Relaxed structures from a DFT study of CH3CCH adsorbed on Al/Ni-terminated NiAl(110)

They can include metastable forms and reference structures, such as a clean host or a free molecule. Learned potentials proposed many of the starting structures, and made any amorphous part.

A slab (Al32C3H4Ni32), relaxed in rev-vdW-DF2 with the first 32 atoms held:
71
Lattice="9.9787 0 0 -3.3262 9.408 0 0 0 22.5" pbc="T T F"
Ni 0 0 6
Al 2.495 0 6
Ni 4.989 0 6
Al 7.484 0 6
Al -0.832 2.352 6
Ni 1.663 2.352 6
Al 4.158 2.352 6
Ni 6.652 2.352 6
Ni -1.663 4.704 6
Al 0.832 4.704 6
Ni 3.326 4.704 6
Al 5.821 4.704 6
Al -2.495 7.056 6
Ni 0 7.056 6
Al 2.495 7.056 6
Ni 4.989 7.056 6
Al 0.832 1.176 8.037
Ni 3.326 1.176 8.037
Al 5.821 1.176 8.037
Ni 8.316 1.176 8.037
Ni 0 3.528 8.037
Al 2.495 3.528 8.037
Ni 4.989 3.528 8.037
Al 7.484 3.528 8.037
Al -0.832 5.88 8.037
Ni 1.663 5.88 8.037
Al 4.158 5.88 8.037
Ni 6.653 5.88 8.037
Ni -1.663 8.232 8.037
Al 0.832 8.232 8.037
Ni 3.326 8.232 8.037
Al 5.821 8.232 8.037
Ni 0.013 0 10.019
Ni 4.997 0.021 10.039
Ni 6.635 2.338 10.039
Al -0.832 2.351 10.028
Ni 1.678 2.368 10.034
Al 0.815 4.715 10.039
Ni 3.318 4.683 10.036
Ni 8.305 4.703 10.02
Ni 4.994 7.045 10.018
Ni -0.002 7.066 10.02
Al 2.496 7.056 10.029
Al 4.175 9.396 10.039
Al 2.513 0.026 10.115
Al 4.157 2.352 10.121
Al 5.803 4.678 10.114
Al -2.493 7.056 10.056
Ni 8.346 1.18 11.945
Ni -0.029 3.52 11.945
Ni 1.661 5.909 11.945
Ni 3.332 8.202 11.945
Ni 6.674 5.909 11.993
Ni -1.682 8.202 11.993
Al 5.899 1.121 12.093
Al 0.816 1.163 12.146
Al 7.505 3.54 12.145
Al 2.412 3.585 12.091
Al 4.165 5.9 12.145
Al 0.828 8.207 12.145
Ni 3.278 1.097 12.246
Ni 5.047 3.6 12.242
Al -0.828 5.878 12.165
Al 5.82 8.233 12.164
C 4.743 1.942 13.55
C 3.6 2.749 13.489
H 3.168 3.056 14.459
H 6.191 0.906 14.846
C 5.302 1.551 14.912
H 4.534 1.012 15.49
H 5.584 2.458 15.472

A slab (Al32C3H4Ni32), relaxed in rev-vdW-DF2 with the first 32 atoms held:
71
Lattice="9.9787 0 0 -3.3262 9.408 0 0 0 22.5" pbc="T T F"
Ni 0 0 6
Al 2.495 0 6
Ni 4.989 0 6
Al 7.484 0 6
Al -0.832 2.352 6
Ni 1.663 2.352 6
Al 4.158 2.352 6
Ni 6.652 2.352 6
Ni -1.663 4.704 6
Al 0.832 4.704 6
Ni 3.326 4.704 6
Al 5.821 4.704 6
Al -2.495 7.056 6
Ni 0 7.056 6
Al 2.495 7.056 6
Ni 4.989 7.056 6
Al 0.832 1.176 8.037
Ni 3.326 1.176 8.037
Al 5.821 1.176 8.037
Ni 8.316 1.176 8.037
Ni 0 3.528 8.037
Al 2.495 3.528 8.037
Ni 4.989 3.528 8.037
Al 7.484 3.528 8.037
Al -0.832 5.88 8.037
Ni 1.663 5.88 8.037
Al 4.158 5.88 8.037
Ni 6.653 5.88 8.037
Ni -1.663 8.232 8.037
Al 0.832 8.232 8.037
Ni 3.326 8.232 8.037
Al 5.821 8.232 8.037
Ni 5.006 0.023 10.043
Al 7.512 0.01 10.041
Al 9.147 2.322 10.041
Ni 1.663 2.351 10.027
Al 4.159 2.381 10.04
Ni 6.653 2.351 10.03
Al 5.795 4.693 10.04
Ni 8.3 4.681 10.043
Ni 0.003 7.053 10.024
Ni 4.99 7.056 10.027
Al 2.511 -0.001 10.067
Al 0.817 4.704 10.068
Ni 3.275 4.741 10.085
Al -2.489 7.041 10.067
Al 2.49 7.069 10.068
Ni -3.272 9.369 10.089
Ni 3.365 1.247 11.957
Ni 8.326 1.169 11.992
Ni -0.034 3.457 11.96
Ni 4.982 3.533 11.992
Ni 6.598 5.819 11.958
Ni 1.624 5.909 12.049
Ni -1.62 8.202 12.044
Ni 3.382 8.287 11.96
Al 2.48 3.529 12.149
Al -0.882 5.803 12.126
Al 4.152 5.894 12.15
Al 0.887 8.305 12.124
Al 0.851 1.173 12.153
Al 5.838 1.196 12.199
Al 7.471 3.505 12.199
Al 5.83 8.215 12.154
C -0.553 7.449 13.528
C 0.594 6.638 13.588
H -0.997 7.763 14.485
C 1.169 6.237 14.927
H 1.234 5.142 15.009
H 2.193 6.626 15.036
H 0.554 6.62 15.759

A slab (Al32C3H4Ni32), relaxed in rev-vdW-DF2 with the first 32 atoms held:
71
Lattice="9.9787 0 0 -3.3262 9.408 0 0 0 22.5" pbc="T T F"
Ni 0 0 6
Al 2.495 0 6
Ni 4.989 0 6
Al 7.484 0 6
Al -0.832 2.352 6
Ni 1.663 2.352 6
Al 4.158 2.352 6
Ni 6.652 2.352 6
Ni -1.663 4.704 6
Al 0.832 4.704 6
Ni 3.326 4.704 6
Al 5.821 4.704 6
Al -2.495 7.056 6
Ni 0 7.056 6
Al 2.495 7.056 6
Ni 4.989 7.056 6
Al 0.832 1.176 8.037
Ni 3.326 1.176 8.037
Al 5.821 1.176 8.037
Ni 8.316 1.176 8.037
Ni 0 3.528 8.037
Al 2.495 3.528 8.037
Ni 4.989 3.528 8.037
Al 7.484 3.528 8.037
Al -0.832 5.88 8.037
Ni 1.663 5.88 8.037
Al 4.158 5.88 8.037
Ni 6.653 5.88 8.037
Ni -1.663 8.232 8.037
Al 0.832 8.232 8.037
Ni 3.326 8.232 8.037
Al 5.821 8.232 8.037
Al 2.477 0.006 10.035
Ni 4.979 0.031 10.029
Ni 6.629 2.326 10.046
Ni 1.63 2.359 10.028
Al 4.129 2.365 10.036
Ni -1.647 4.702 10.033
Al 0.834 4.708 10.049
Ni 3.334 4.703 10.019
Al 5.839 4.707 10.037
Ni 6.62 9.405 10.04
Al 9.118 2.331 10.104
Al -2.466 7.052 10.059
Ni 0.037 7.081 10.059
Al 2.515 7.072 10.073
Ni 4.993 7.07 10.069
Al 4.129 9.39 10.058
Ni 3.252 1.196 11.934
Ni 4.996 3.543 11.943
Ni 0.014 3.554 11.981
Ni 6.71 5.84 11.983
Ni 1.681 5.864 11.963
Ni -1.584 8.245 11.989
Ni 8.175 1.045 12.081
Al 0.789 1.179 12.149
Al 7.505 3.517 12.136
Ni 3.519 8.043 12.11
Al 5.96 8.163 12.137
Al 5.69 1.273 12.177
Al 2.49 3.528 12.16
Al 4.208 5.786 12.161
Al -0.788 5.891 12.179
Al 0.931 8.3 12.16
C 6.995 0.193 13.448
C 2.42 8.944 13.571
H 7.557 0.333 14.385
H 1.281 7.637 14.902
C 1.925 8.528 14.944
H 1.33 9.341 15.39
H 2.774 8.311 15.614
